Relaxed structures: amorphous SiO2/HfO2 with an oxide layer of 50% Ac and 50% Y

Each slab has the added oxide between SiO2 below and HfO2 above. Learned potentials melted, quenched and relaxed it. DFT then relaxed only its middle, for up to 12 steps.

A slab (Ac4Hf24O108Si24Y4), relaxed in r2SCAN:
164
Lattice="10.5 0 0 0 10.5 0 0 0 30" pbc="T T F"
O 5.884 4.93 5.427
O 6.747 2.186 5.513
O 7.482 9.965 5.579
O 4.007 6.961 5.712
O 6.456 7.503 5.725
O 4.28 2.982 5.876
O 2.08 8.963 5.919
O 2.395 1.121 5.995
O 1.597 6.34 6.049
Si 5.82 3.424 6.083
O 1.711 3.65 6.079
Si 5.43 6.338 6.154
Si 7.099 0.85 6.38
Si 2.645 7.499 6.401
O 8.898 7.745 6.438
Si 7.484 8.54 6.391
Si 2.865 2.581 6.516
O 9.919 5.189 6.498
Si 1.023 4.974 6.69
Si 1.762 10.338 6.75
O 0.201 0.15 7.079
O 5.765 0.5 7.279
Si 9.241 6.435 7.328
O 8.332 1.097 7.399
O 6.34 3.605 7.624
O 5.428 6.012 7.77
O 7.07 8.876 7.939
O 7.943 5.783 8.019
O 2.886 7.628 8.005
O 3.097 2.569 8.115
Si 9.657 0.679 8.21
O 2.472 10.2 8.194
O 1.308 4.886 8.292
Si 6.574 5.019 8.406
O 10.321 6.966 8.449
Si 6.027 9.979 8.53
Si 3.154 8.936 8.927
O 10.076 2.051 9.004
O 4.735 9.194 9.057
O 9.292 9.895 9.09
Si 0.426 5.706 9.408
O 6.762 0.302 9.689
Si 3.387 2.716 9.689
O 9.822 4.575 9.904
O 4.061 4.17 10.03
O 6.558 4.72 9.966
O 4.444 1.56 10.205
Si 9.599 3 10.249
O 2.602 8.934 10.444
O 8.023 2.559 10.496
Si 8.958 9.307 10.583
O 2.123 2.54 10.662
O 1.222 6.302 10.663
Si 7.562 1.068 10.891
O 7.633 8.468 10.926
Si 5.36 4.383 10.998
O 10.393 8.693 10.95
O 8.807 0.217 11.427
Si 1.31 9.261 11.466
O 10.322 2.601 11.634
O 1.258 0.322 11.809
Si 4.944 1.559 11.783
Si 1.284 1.965 11.947
Ac 5.431 8.703 11.91
O 6.425 0.873 12.032
O 5.315 3.117 12.022
O 5.547 5.624 12.005
O 3.33 6.54 12.144
Si 1.698 6.627 12.216
O 4.073 0.523 12.62
O 1.593 8.223 12.657
Si 4.452 5.967 13.187
O 1.042 5.678 13.269
O 1.787 2.387 13.408
O 5.16 7.282 13.829
O 3.925 4.755 14.062
Y 3.263 0.973 14.729
Y 1.561 4.351 14.849
O 5.088 2.178 15.258
O 9.986 3.784 15.364
O 1.652 10.421 15.644
O 4.622 9.79 15.75
O 6.379 4.799 15.797
Hf 4.56 3.976 15.966
O 2.627 2.754 16.081
Ac 6.09 7.428 16.229
Ac 0.061 1.465 16.356
Hf 8.345 4.223 16.422
O 3.151 5.511 16.376
Y 6.086 0.749 16.556
O 7.916 2.242 16.744
O 7.449 9.445 16.704
O 8.42 6.156 16.973
Ac 2.882 9.405 17.598
O 4.391 7.409 18.035
O 4.344 0.94 18.11
O 9.614 3.75 18.127
O 4.488 3.938 18.07
O 1.605 1.046 18.2
O 1.632 7.292 18.28
Hf 3.01 5.835 18.392
O 9.359 0.494 18.474
O 1.804 4.132 18.454
Hf 3.003 2.458 18.647
O 7.186 4.245 18.599
O 6.856 7.629 18.594
Hf 7.987 9.448 18.631
O 6.832 0.718 18.656
Hf 8.218 2.355 18.922
Hf 8.232 6.122 18.965
O 9.382 8.079 19.136
O 4.382 9.386 19.931
Hf 5.381 0.633 20.049
Y 0.438 0.669 20
Hf 0.401 4.05 19.951
Hf 5.612 4.135 19.98
O 4.391 5.797 19.999
Hf 0.609 7.457 20.009
Hf 5.387 7.636 19.995
O 9.777 5.744 20.118
O 4.372 2.449 20.204
O 9.632 2.471 20.315
O 1.772 2.442 20.431
O 1.466 9.253 20.402
O 6.887 2.431 20.496
O 1.766 5.802 20.466
O 6.878 5.906 20.517
O 6.936 9.408 20.461
O 0.501 0.623 22.139
O 5.752 0.62 22.141
O 0.497 4.11 22.149
O 5.748 4.109 22.143
O 0.499 7.609 22.138
O 5.75 7.61 22.136
O 3.025 0.613 22.329
O 8.275 0.616 22.337
O 3.022 4.109 22.343
O 8.273 4.113 22.346
O 3.021 7.606 22.327
O 8.273 7.614 22.334
Hf 1.905 2.36 22.628
Hf 7.157 2.364 22.631
Hf 1.905 5.857 22.628
Hf 7.157 5.862 22.625
Hf 1.91 9.36 22.616
Hf 7.16 9.364 22.624
Hf 4.491 0.61 23.72
Hf 9.745 0.614 23.723
Hf 4.493 4.108 23.725
Hf 9.741 4.112 23.732
Hf 4.49 7.607 23.715
Hf 9.741 7.613 23.721
O 0.533 2.36 24.102
O 5.781 2.362 24.1
O 0.532 5.864 24.099
O 5.781 5.861 24.092
O 0.533 9.364 24.083
O 3.342 9.358 24.141
O 5.781 9.361 24.087
O 3.342 2.356 24.154
O 8.593 2.362 24.159
O 3.343 5.863 24.151
O 8.592 5.868 24.153
O 8.594 9.363 24.152

A slab (Ac4Hf24O108Si24Y4), relaxed in r2SCAN:
164
Lattice="10.5 0 0 0 10.5 0 0 0 30" pbc="T T F"
O 0.84 8.941 5.424
O 9.098 7.178 5.667
O 5.346 7.885 5.743
O 3.725 9.862 5.687
O 8.989 4.465 5.929
O 6.382 10.398 5.878
O 1.665 0.791 5.991
O 8.192 1.866 6.084
O 4.191 5.452 6.12
O 6.791 5.821 6.144
Si 2.143 9.735 6.128
O 2.261 3.598 6.155
Si 9.937 8.491 6.203
Si 5.168 9.394 6.311
O 8.937 9.77 6.293
Si 8.383 5.905 6.413
Si 5.375 6.476 6.542
Si 7.77 0.373 6.592
Si 1.586 2.216 6.753
Si 9.028 3.075 6.781
Si 2.922 4.879 6.947
O 0.037 2.566 6.959
O 1.899 6.135 7.186
O 2.336 8.826 7.489
O 10.449 7.977 7.658
O 5.347 9.317 7.94
O 8.534 5.994 8.038
Si 1.474 7.513 7.966
O 2.355 1.893 8.14
O 5.153 6.781 8.139
O 7.542 0.557 8.187
O 8.458 3.424 8.278
O 3.437 4.273 8.378
Si 8.52 4.809 9.149
Si 5.214 8.133 9.054
Si 2.932 2.97 9.193
O 1.643 7.316 9.546
Si 7.328 10.259 9.617
O 6.577 8.809 9.846
O 1.584 3.499 9.97
O 7.16 4.801 10.031
O 4.042 8.146 10.11
O 9.72 5.113 10.205
O 3.77 2.134 10.317
O 9.825 2.118 10.372
O 8.804 10.211 10.412
O 6.949 1.146 10.472
Si 2.769 7.32 10.706
Si 8.546 1.268 10.925
Si 0.643 2.771 11.052
O 3.098 5.879 11.275
Si 6.817 5.089 11.595
Si 3.231 1.552 11.76
O 1.594 1.67 11.798
Si 9.796 5.204 11.855
O 6.136 6.487 11.871
O 2.265 8.217 11.992
O 3.561 0.014 12.114
O 0.234 3.855 12.21
O 5.939 3.869 12.21
O 8.478 1.829 12.421
O 8.272 5.058 12.393
O 0.091 6.361 12.585
O 3.852 2.48 12.929
Si 3.022 9.25 13.008
Ac 2.222 5.532 13.35
O 7.293 10.18 13.353
Si 5.192 3.244 13.491
Si 7.609 1.223 13.634
Ac 6.649 7.935 13.64
O 4.266 8.48 13.714
O 6.295 2.141 14.116
O 2.046 9.563 14.266
O 4.598 4.317 14.534
O 8.689 1.299 14.845
Ac 10.124 9.789 14.871
O 8.577 7.958 15.397
O 2.785 6.502 15.584
Y 3.682 8.536 15.934
O 5.893 8.691 16.043
O 2.325 2.989 16.296
Y 3.564 4.725 16.526
O 7.761 4.447 16.714
O 0.764 0.077 16.79
Ac 7.487 1.984 16.808
O 3.765 0.006 16.919
Hf 7.588 8.402 17.038
Hf 2.3 1.312 17.229
O 5.538 6.182 17.159
O 8.42 10.144 17.16
O 5.387 3.519 17.298
Si 6.411 4.837 17.403
O 8.868 7.985 18.699
O 3.711 8.213 18.684
O 8.952 1.823 18.811
Y 10.149 10.183 18.756
O 3.611 1.7 18.88
O 6.338 8.363 18.922
Y 4.878 10.179 18.92
O 6.265 1.531 19.015
O 1.078 1.65 18.952
O 3.818 4.941 18.953
O 0.952 8.303 19.041
O 6.431 4.895 19.077
O 9.089 4.944 19.133
O 1.063 4.952 19.076
Hf 4.942 6.747 19.296
Hf 4.944 3.176 19.44
Hf 10.214 3.276 19.506
Hf 10.246 6.648 19.472
O 8.72 10.169 20.448
Hf 2.32 8.482 20.495
O 3.46 10.18 20.53
Hf 2.324 1.4 20.612
Hf 7.625 1.389 20.552
Hf 2.422 4.975 20.586
Hf 7.607 8.472 20.554
Hf 7.728 4.965 20.667
O 3.51 6.738 20.763
O 3.504 3.217 20.871
O 8.786 3.173 20.947
O 8.803 6.748 20.929
O 6.243 3.222 21.022
O 6.226 6.69 20.962
O 1.012 10.24 20.991
O 6.279 10.181 21.006
O 0.99 3.192 21.064
O 1.004 6.671 21.068
O 2.142 1.449 22.698
O 7.391 1.46 22.69
O 7.394 4.946 22.69
O 2.144 4.955 22.697
O 7.388 8.448 22.689
O 2.14 8.451 22.698
O 4.864 1.453 22.884
O 10.117 1.453 22.884
O 4.867 4.952 22.882
O 10.119 4.954 22.889
O 4.863 8.453 22.885
O 10.114 8.453 22.884
Hf 0.736 3.203 23.18
Hf 5.987 3.202 23.175
Hf 0.736 6.704 23.182
Hf 5.983 6.703 23.172
Hf 0.734 10.203 23.18
Hf 5.98 10.203 23.173
Hf 3.402 1.451 24.28
Hf 8.649 1.452 24.274
Hf 8.649 4.95 24.276
Hf 3.404 4.951 24.278
Hf 3.398 8.451 24.281
Hf 8.647 8.451 24.273
O 7.358 6.7 24.642
O 7.357 10.204 24.638
O 2.113 3.204 24.65
O 4.554 3.201 24.703
O 7.36 3.204 24.651
O 9.801 3.2 24.704
O 2.11 6.704 24.654
O 4.553 6.701 24.701
O 9.799 6.704 24.705
O 2.107 10.201 24.652
O 4.55 10.202 24.705
O 9.797 10.202 24.702

A slab (Ac4Hf24O108Si24Y4), relaxed in r2SCAN:
164
Lattice="10.5 0 0 0 10.5 0 0 0 30" pbc="T T F"
O 9.739 0.756 5.372
O 1.187 9.284 5.501
O 9.006 8.667 5.699
O 8.738 3.546 5.798
O 8.251 6.157 5.783
Si 10.173 9.781 5.958
O 3.973 8.956 6.101
O 6.047 0.08 6.216
O 2.245 6.961 6.158
Si 9.345 2.083 6.282
O 5.645 2.652 6.308
O 3.972 4.904 6.307
O 6.487 8.022 6.37
Si 2.411 8.58 6.373
Si 8.047 7.609 6.497
Si 8.325 4.835 6.72
O 3.032 2.526 6.826
Si 5.438 9.182 6.776
O 0.265 2.458 6.948
Si 4.377 3.445 6.94
Si 6.451 1.424 7.02
O 8.058 1.578 7.143
Si 2.793 5.747 7.087
Si 1.647 2.975 7.581
O 1.712 4.614 7.558
O 6.914 4.845 7.567
O 10.213 9.863 7.579
O 9.506 5.06 7.833
O 2.159 9.079 7.909
O 8.411 7.379 8.105
O 3.34 6.514 8.399
O 5.422 9.258 8.419
O 4.755 3.789 8.5
O 0.404 7.352 8.502
Si 0.667 8.96 8.523
O 5.941 1.275 8.553
Si 9.608 6.411 8.731
Si 6.05 4.673 8.948
O 1.731 2.239 9.01
O 5.676 6.184 9.459
Si 4.338 7.04 9.52
Si 5.687 10.491 9.544
O 0.632 9.46 10.029
O 6.803 3.903 10.125
O 4.282 0.35 10.28
O 9.538 6.069 10.278
O 6.83 10.036 10.522
Si 1.357 2.533 10.582
O 3.8 7.792 10.733
O 0.628 3.973 10.789
O 0.338 1.362 11.103
O 2.764 2.287 11.361
Si 10.014 4.993 11.431
Si 0.726 10.315 11.415
Si 3.523 0.856 11.599
Si 7.129 3.857 11.719
O 8.694 4.218 11.866
O 2.301 10.285 11.907
O 7.085 2.372 12.341
O 6.173 4.899 12.469
Ac 1.958 7.346 12.475
Ac 7.788 9.131 12.529
O 10.387 9.469 12.467
O 10.409 5.888 12.688
O 4.547 0.931 12.842
O 2.528 5.102 12.802
O 6.276 7.448 13.013
Si 5.966 6.037 13.662
O 8.408 0.579 13.834
Si 7.691 2.003 13.844
O 4.263 3.349 13.909
Si 3.331 4.692 14.095
Si 4.694 1.815 14.217
O 4.434 5.956 14.267
O 8.488 3.225 14.543
O 1.661 8.025 14.594
O 6.27 1.928 14.731
Y 9.251 5.687 14.673
O 8.872 7.799 14.767
O 6.998 5.63 14.858
Ac 10.453 9.734 15.269
O 3.823 1.258 15.407
O 2.489 4.486 15.463
O 5.525 8.587 15.998
Y 7.114 3.8 16.28
Ac 3.359 7.998 16.332
Y 7.366 7.981 16.587
Y 3.403 2.911 16.712
O 8.833 5.153 16.728
O 8.671 9.785 16.845
O 1.792 9.94 16.804
O 5.117 4.23 16.908
O 3.651 1.211 18.428
O 6.898 6.386 18.357
O 6.944 1.098 18.516
O 10.485 1.092 18.48
O 7.18 3.832 18.547
O 3.438 6.359 18.467
O 0.145 6.38 18.582
O 6.911 9.043 18.639
O 3.623 9.108 18.627
O 3.294 3.842 18.705
O 0.117 3.869 18.659
O 0.014 9.087 18.7
Hf 1.69 10.347 18.74
Hf 5.25 5.119 18.808
Hf 8.909 5.137 18.797
Hf 8.774 10.354 18.786
Hf 5.287 10.439 18.99
Hf 1.727 5.194 19.127
Hf 0.002 2.44 20.101
Hf 7.067 2.476 20.103
Hf 6.984 7.696 20.131
O 1.789 1.36 20.25
Hf 3.498 2.432 20.172
O 8.728 6.606 20.214
Hf 0.005 7.758 20.151
Hf 3.525 7.76 20.153
O 8.752 1.354 20.308
O 5.236 6.595 20.304
O 5.268 1.335 20.442
O 5.288 3.88 20.451
O 8.784 3.882 20.547
O 1.804 6.607 20.515
O 1.809 9.126 20.532
O 8.726 9.116 20.548
O 5.263 9.143 20.608
O 1.745 3.871 20.668
O 0.014 7.98 22.25
O 3.534 7.982 22.247
O -0.001 2.73 22.252
O 3.524 2.73 22.254
O 7.012 2.728 22.258
O 7.024 7.979 22.252
O 0.015 0.008 22.443
O 3.519 0.009 22.441
O 7.018 0.009 22.45
O 0.016 5.256 22.45
O 3.522 5.257 22.451
O 7.018 5.258 22.456
Hf 1.767 4.149 22.735
Hf 5.27 4.144 22.743
Hf 8.764 4.143 22.741
Hf 1.768 9.399 22.727
Hf 5.27 9.395 22.731
Hf 8.766 9.394 22.733
Hf 0.011 1.481 23.835
Hf 3.516 1.48 23.836
Hf 7.014 1.481 23.843
Hf 0.02 6.733 23.836
Hf 3.525 6.735 23.835
Hf 7.022 6.735 23.842
O 1.758 2.78 24.202
O 5.264 2.777 24.22
O 8.758 2.778 24.218
O 1.775 8.033 24.199
O 5.275 8.031 24.21
O 8.771 8.03 24.213
O 1.765 0.34 24.253
O 5.261 0.335 24.258
O 8.767 0.335 24.261
O 1.771 5.593 24.259
O 5.269 5.589 24.267
O 8.773 5.588 24.265

A slab (Ac4Hf24O108Si24Y4), relaxed in r2SCAN:
164
Lattice="10.5 0 0 0 10.5 0 0 0 29" pbc="T T F"
O 8.508 2.124 5.109
O 8 7.351 5.12
O 0.157 7.94 5.076
O 2.84 7.321 5.159
O 0.565 1.267 5.263
O 5.884 2.443 5.348
O 5.411 6.386 5.324
O 2.162 9.77 5.273
O 3.276 1.653 5.48
O 7.429 4.682 5.477
O 9.048 9.944 5.475
Si 9.534 1 5.742
Si 1.643 8.293 5.656
Si 9.2 8.319 5.726
Si 7.337 3.072 5.782
Si 6.974 6.236 5.795
Si 1.981 0.748 5.889
Si 3.934 6.487 6.018
O 3.195 5.057 6.243
Si 4.66 1.943 6.298
O 4.979 0.571 7.114
O 9.583 1.3 7.345
O 9.196 7.953 7.329
O 1.437 8.235 7.253
O 7.467 2.858 7.39
O 4.41 3.12 7.387
O 7.012 6.582 7.397
O 1.915 0.639 7.534
Si 3.121 4.091 7.531
O 4.149 7.168 7.46
O 1.792 3.168 7.663
O 7.395 0.229 7.96
O 1.01 5.841 8.016
Si 8.22 1.629 8.149
Si 5.835 0.018 8.367
Si 8.152 7.243 8.357
Si 1.863 1.843 8.626
Si 1.522 7.339 8.584
O 3.29 4.922 8.878
O 8.863 5.881 8.868
O 5.222 9.068 8.851
Si 4.384 7.655 8.967
Si 10.392 5.634 9.2
O 5.74 1.219 9.441
O 2.808 7.893 9.443
O 3.214 1.825 9.574
O 8.526 2.256 9.604
O 7.726 8.17 9.601
O 0.71 1.686 9.713
O 0.472 7.073 9.899
O 10.392 4.274 10.05
O 4.903 6.479 9.977
Si 4.667 2.063 10.299
Si 4.071 5.03 10.299
O 4.98 3.66 10.419
Si 9.132 3.331 10.65
Si 7.45 8.335 11.241
Si 0.604 1.428 11.319
O 8.023 4.3 11.266
O 0.196 10.374 11.414
O 2.98 5.046 11.455
O 6.301 9.47 11.488
O 4.834 1.278 11.719
O 9.886 2.432 11.803
O 7.208 6.814 11.756
O 8.728 8.862 12.048
Y 1.341 6.413 12.104
O 1.885 1.653 12.236
Si 8.102 5.563 12.341
Si 6.058 0.33 12.521
O 9.66 5.92 12.569
Si 10.09 9.456 12.639
Ac 3.104 9.805 12.562
O 7.368 1.152 12.815
O 3.155 7.471 12.914
O 0.699 8.342 12.89
O 5.128 10.282 13.696
O 7.507 5.08 13.753
O 9.954 10.364 13.982
Ac 2.228 3.319 14.071
O 1.587 5.66 14.155
Y 8.879 1.911 14.265
O 10.423 3.417 14.596
Hf 2.598 7.355 14.815
O 2.441 9.365 14.786
O 4.314 3.546 15.232
Ac 9.702 5.565 15.269
Y 6.142 4.697 15.443
O 7.5 2.905 15.614
O 4.208 6.915 15.877
Y 0.674 10.032 15.879
O 0.925 7.39 16.084
O 1.795 1.423 16.251
O 7.414 6.327 16.328
O 9.574 1.361 16.402
Ac 4.198 2.115 17.119
Hf 7.917 2.376 17.542
O 2.167 3.562 17.648
O 6.164 3.698 17.58
O 9.553 3.826 17.593
O 10.005 9.114 17.62
Hf 0.517 2.258 17.692
Hf 4.223 7.593 17.724
O 5.987 8.749 17.69
O 2.531 8.909 17.692
O 9.506 6.54 17.907
O 6.554 0.967 18.02
Hf 7.503 7.256 18.017
Hf 0.836 7.444 18.126
O 2.744 6.347 18.302
O 5.591 6.309 18.423
O 1.109 0.686 18.884
O 9.207 1.391 18.851
O 4.182 0.649 19.14
Hf 5.948 10.026 19.229
Hf 2.332 4.637 19.306
Hf 6.107 4.614 19.348
Hf 9.494 4.911 19.321
Hf 9.694 10.092 19.301
Hf 2.61 9.986 19.383
O 0.721 5.94 19.583
O 7.735 5.97 19.569
O 7.838 9.008 19.62
O 7.777 3.434 19.714
O 4.232 3.764 19.712
O 0.677 3.404 19.765
O 4.293 8.64 19.767
O 0.828 8.727 19.829
O 2.528 4.635 21.444
O 6.025 4.641 21.442
O 9.527 4.635 21.439
O 2.529 9.883 21.443
O 6.026 9.89 21.44
O 9.523 9.886 21.441
O 2.526 2.106 21.636
O 6.025 2.113 21.634
O 9.527 2.109 21.636
O 2.526 7.356 21.637
O 6.026 7.363 21.641
O 9.526 7.358 21.631
Hf 0.777 3.223 21.925
Hf 4.275 3.226 21.925
Hf 7.776 3.227 21.923
Hf 0.776 8.472 21.923
Hf 4.274 8.475 21.927
Hf 7.777 8.477 21.924
Hf 2.525 0.636 23.027
Hf 6.025 0.64 23.024
Hf 9.524 0.637 23.026
Hf 2.525 5.886 23.029
Hf 6.025 5.89 23.029
Hf 9.525 5.889 23.023
O 7.774 1.787 23.449
O 0.776 4.593 23.397
O 4.277 4.594 23.4
O 7.776 4.595 23.397
O 0.774 9.842 23.394
O 4.277 9.844 23.401
O 7.776 9.845 23.398
O 0.775 1.784 23.455
O 4.275 1.786 23.451
O 0.773 7.035 23.452
O 4.274 7.035 23.456
O 7.779 7.037 23.451

A slab (Ac4Hf24O108Si24Y4), relaxed in r2SCAN:
164
Lattice="10.5 0 0 0 10.5 0 0 0 30" pbc="T T F"
O 2.934 7.616 5.276
O 2.021 5.082 5.43
O 2.283 10.496 5.644
O 10.009 3.853 5.795
O 4.697 5.555 5.834
O 1.854 2.555 6.05
Si 3.159 6.142 5.96
O 7.084 4.106 6.051
Si 1.091 3.98 6.228
Si 2.674 8.983 6.158
O 6.705 0.15 6.409
Si 2.622 1.268 6.628
O 4.266 1.364 6.616
Si 8.585 3.684 6.641
O 9.384 10.019 6.605
Si 6.032 5.204 6.724
O 4.204 9.258 6.736
Si 5.177 0.056 7.015
O 8.49 2.088 6.985
O 6.965 6.523 6.978
O 1.292 8.655 6.99
Si 8.154 0.487 7.136
O 9.471 7.399 7.208
Si 10.236 8.835 7.401
O 2.877 6.383 7.547
O 1.141 4.42 7.795
O 8.774 4.814 7.822
Si 8.352 6.4 7.84
O 2.164 1.002 8.188
O 5.543 4.683 8.198
Si 2.068 5.465 8.611
O 5.476 10.496 8.578
O 8.065 0.122 8.714
O 6.021 2.336 8.996
O 10.206 9.215 8.981
O 0.956 6.537 9.116
O 8.757 6.703 9.443
Si 5.877 3.856 9.524
Si 2.39 0.621 9.776
Si 5.461 1.04 9.793
O 2.998 5.09 9.817
Si 8.954 9.9 9.848
Si 10.228 6.569 10.151
O 3.882 0.973 10.268
O 7.124 4.436 10.275
O 1.997 9.654 10.393
O 1.415 1.638 10.567
O 4.695 3.57 10.682
O 8.002 8.923 10.691
O 9.52 0.555 10.891
O 10.351 5.174 10.971
O 6.273 0.914 11.168
Si 3.537 4.546 11.227
O 0.242 7.748 11.194
Si 1.677 8.474 11.489
Si 0.202 1.427 11.586
O 3.007 7.555 11.557
O 5.598 8.014 11.671
O 10.244 2.928 11.972
O 2.197 4.062 12.018
Si 7.205 8.324 12.009
Ac 7.528 3.116 12.139
Si 0.576 4.359 12.173
O 4.386 5.554 12.207
Si 4.371 7.201 12.384
O 7.891 6.991 12.564
O 0.516 0.716 13.007
O 1.477 8.931 13.037
Y 5.213 0.584 13.118
O 7.225 9.528 13.106
O 5.509 2.645 13.477
O 0.231 5.036 13.554
O 3.137 0.386 13.696
Si 1.667 10.334 13.846
O 8.476 1.717 13.879
O 4.416 7.41 13.978
Y 9.068 6.251 14.205
Y 9.046 10.108 14.228
O 7.72 4.31 14.473
Ac 5.188 4.466 15.036
O 9.496 8.209 15.048
O 5.683 10.328 15.165
O 0.975 10.269 15.317
Hf 8.3 2.702 15.552
Y 5.046 8.291 15.849
O 8.155 0.459 16.173
O 10.183 2.829 16.232
O 6.399 6.543 16.192
Si 6.522 0.581 16.315
O 6.353 2.212 16.308
O 9.569 5.916 16.379
O 3.77 4.663 16.925
O 3.325 8.408 17.02
Ac 0.188 8.126 17.19
O 8.023 4.128 17.34
Ac 1.312 1.166 17.389
Hf 7.831 6.328 17.539
Hf 10.177 4.337 17.624
O 6.091 10.227 17.656
O 3.577 1.456 17.763
O 8.174 8.231 17.936
O 1.456 3.674 18.447
O 9.848 10.286 18.504
O 1.894 6.541 18.648
Hf 3.258 5.021 18.718
O 9.859 5.935 18.833
Hf 4.934 1.12 19.014
Hf 3.232 8.38 19.009
O 1.686 9.633 18.966
Hf 7.936 10.011 18.995
O 7.041 1.42 19.102
O 9.539 3.044 19.141
O 4.497 6.636 19.141
Hf 7.438 3.415 19.175
O 7 5.668 19.251
O 5.291 3.245 19.56
O 4.645 9.603 19.8
O 10.28 8.123 20.299
Hf 0.695 3.213 20.432
Hf 0.653 6.41 20.453
Hf 5.952 6.867 20.507
O 6.986 8.793 20.504
Hf 0.233 10.035 20.528
O 2.294 4.58 20.639
O 8.879 0.54 20.7
O 1.391 1.29 20.686
O 2.619 7.702 20.871
O 4.406 1.218 21.006
O 7.488 3.767 21.09
O 10.114 4.708 21.186
O 4.871 5.238 21.648
Hf 5.57 3.176 21.673
Hf 5.621 10.049 21.74
O 7.211 6.415 22.06
O 6.532 1.46 22.22
O 5.138 7.882 22.311
O 1.611 9.691 22.31
O 1.246 3.047 22.435
O 1.465 6.306 22.45
O 9.622 9.666 22.434
Hf 2.822 1.054 22.572
Hf 8.428 0.912 22.724
O 3.87 2.873 22.725
Hf 2.765 4.667 22.75
Hf 8.461 4.734 22.69
O 9.507 6.525 22.688
Hf 3.053 8.091 22.759
O 9.117 2.83 22.929
O 4.049 10.015 22.997
Hf 8.124 8.034 23.095
O 7.121 9.828 23.093
O 6.552 4.247 23.469
Hf 5.678 6.111 23.548
O 3.683 6.258 23.81
Hf 0.429 9.764 24.023
Hf 0.253 2.879 24.129
Hf 0.368 6.417 24.149
O 1.641 1.096 24.235
O 9.637 0.914 24.417
O 1.722 8.143 24.389
O 1.634 4.522 24.458
O 9.658 4.705 24.47
O 6.954 7.238 24.5
O 9.695 8.175 24.573

A slab (Ac4Hf24O108Si24Y4), relaxed in r2SCAN:
164
Lattice="10.5 0 0 0 10.5 0 0 0 30" pbc="T T F"
O 0.076 7.246 5.477
O 2.615 6.814 5.653
O 7.717 6.801 6.006
O 5.443 2.107 6.143
O 3.907 4.44 6.057
O 1.752 9.341 6.119
O 6.523 4.466 6.194
Si 1.427 7.761 6.228
O 3.986 0.092 6.303
O 5.176 6.732 6.295
Si 9.23 7.217 6.406
Si 3.738 6.014 6.485
O 6.92 10.473 6.489
Si 5.208 3.607 6.62
O 9.103 8.836 6.592
Si 5.449 0.635 6.823
Si 6.545 5.991 6.762
Si 2.524 10.424 7.05
O 1.488 1.186 7.276
Si 8.323 10.082 7.26
O 9.348 0.839 7.462
O 10.342 3.313 7.49
O 9.539 5.99 7.45
O 1.266 7.563 7.845
Si 0.108 1.765 7.971
O 3.376 6.123 8.07
O 5.057 3.62 8.237
Si 10.142 4.735 8.271
O 5.37 0.556 8.442
O 6.45 5.825 8.413
O 2.964 9.984 8.569
O 7.96 9.428 8.686
Si 2.001 6.512 8.841
O 1.083 5.178 8.881
Si 5.653 4.68 9.3
Si 4.172 0.146 9.448
O 0.399 1.606 9.547
O 9.262 4.588 9.593
O 6.828 3.799 9.913
O 4.637 9.156 10.076
O 2.45 7.276 10.244
Si 7.893 9.735 10.331
O 8.637 2.193 10.501
Si 8.269 3.738 10.513
O 4.663 4.887 10.538
O 3.615 1.014 10.681
O 6.786 0.383 10.815
O 9.413 10.266 10.784
Si 9.947 1.32 10.854
Si 3.667 8.197 10.921
O 7.645 8.393 11.175
Si 4.505 3.957 11.915
O 4.612 7.328 11.889
O 2.816 9.282 11.871
O 5.514 2.649 11.979
O 2.982 3.546 12.023
O 8.232 4.319 11.998
Si 3.524 0.277 12.15
Si 6.267 1.182 12.175
O 0.104 1.754 12.227
O 5.042 0.146 12.693
O 0.11 5.386 12.651
Ac 0.641 7.928 12.867
O 4.822 5.037 13.121
O 2.619 1.022 13.249
Y 1.262 3.371 13.168
Si 9.137 4.94 13.164
Y 7.071 7.866 13.163
O 7.38 1.231 13.296
Si 4.292 6.574 13.354
O 2.727 6.77 13.71
O 8.292 6.165 13.799
O 8.896 8.882 13.945
O 9.363 3.896 14.412
O 5.296 7.321 14.361
O 1.478 9.471 14.54
Si 2.068 0.435 14.719
O 1.005 1.632 15.123
O 1.8 4.304 15.118
Ac 8.565 1.609 15.286
O 10.418 7.276 15.381
Si 9.24 8.421 15.468
O 3.341 0.541 15.755
Y 8.721 5.456 16.038
Ac 2.083 6.493 16.18
O 7.983 7.626 16.18
O 6.369 0.887 16.321
O 9.496 9.732 16.363
Hf 1.261 3.093 16.583
O 7.163 3.995 16.611
Hf 4.63 1.539 16.864
O 3.334 3.134 17.042
O 0.12 4.818 17.081
O 9.935 2.386 17.325
Ac 6.666 9.175 17.601
O 1.639 8.118 18.257
O 4.579 0.209 18.372
O 4.624 8.003 18.366
Y 10.395 9.547 18.421
Hf 6.697 4.205 18.481
O 4.975 5.332 18.53
O 8.427 5.442 18.467
O 2.177 5.614 18.477
O 1.702 0.305 18.573
O 5.274 2.685 18.738
O 8.405 10.401 18.68
O 1.449 3.159 18.767
Hf 9.893 3.823 18.84
Hf 3.365 4.02 18.993
Hf 3.141 9.232 18.969
O 8.005 2.898 19.279
O 6.841 7.734 19.748
O 10.057 7.717 19.72
Hf 1.447 6.683 19.974
Hf 4.98 6.72 20.023
Hf 8.443 6.601 20.145
Hf 8.566 1.163 20.159
Hf 4.873 1.259 20.182
Hf 1.451 1.529 20.156
O 3.276 2.536 20.396
O 10.194 2.486 20.369
O 3.143 7.821 20.422
O 10.309 5.264 20.469
O 10.337 0.023 20.561
O 6.663 0.413 20.608
O 3.352 5.28 20.637
O 6.703 5.269 20.551
O 3.308 10.492 20.626
O 8.503 1.22 22.249
O 1.509 6.472 22.233
O 4.992 6.472 22.234
O 8.502 6.466 22.231
O 1.506 1.224 22.252
O 4.997 1.224 22.251
O 1.504 3.942 22.444
O 5.004 3.943 22.445
O 8.504 3.937 22.435
O 1.507 9.196 22.434
O 5.002 9.197 22.435
O 8.504 9.192 22.428
Hf 3.254 5.059 22.723
Hf 6.755 5.054 22.718
Hf 10.254 5.053 22.718
Hf 3.254 10.315 22.732
Hf 6.754 10.31 22.727
Hf 10.256 10.309 22.727
Hf 1.504 2.473 23.839
Hf 5.004 2.473 23.838
Hf 8.504 2.47 23.835
Hf 1.506 7.72 23.819
Hf 5.002 7.721 23.82
Hf 8.504 7.718 23.814
O 3.253 1.177 24.214
O 6.754 1.174 24.204
O 10.254 1.172 24.207
O 3.253 6.427 24.198
O 6.752 6.425 24.185
O 10.255 6.422 24.186
O 6.756 8.865 24.246
O 10.253 8.863 24.244
O 3.254 3.622 24.258
O 6.757 3.619 24.257
O 10.251 3.618 24.256
O 3.254 8.87 24.251
